Relaxed crystal structures

BeB2O4 (P21/m), relaxed in r2SCAN:
{"group": "P2_1/m", "cell": {"a": 6.719, "b": 2.533, "c": 6.795, "beta": 120.28}, "sites": [["Be", "2e", 0.7736, 0.25, 0.1683], ["B", "2e", 0.406, 0.25, 0.2256], ["B", "2e", 0.8069, 0.25, 0.5834], ["O", "2e", 0.0566, 0.25, 0.345], ["O", "2e", 0.2978, 0.25, 0.9868], ["O", "2e", 0.6639, 0.25, 0.6963], ["O", "2e", 0.6572, 0.25, 0.3356]]}

BeB2O4 (I4cm), relaxed in r2SCAN:
{"group": "I4cm", "cell": {"a": 8.876, "c": 4.445}, "sites": [["Be", "4b", 0.5, 0, 0.189], ["B", "8c", 0.198, 0.698, 0.3604], ["O", "8c", 0.094, 0.594, 0.4381], ["O", "8c", 0.2179, 0.7179, 0.0544]]}
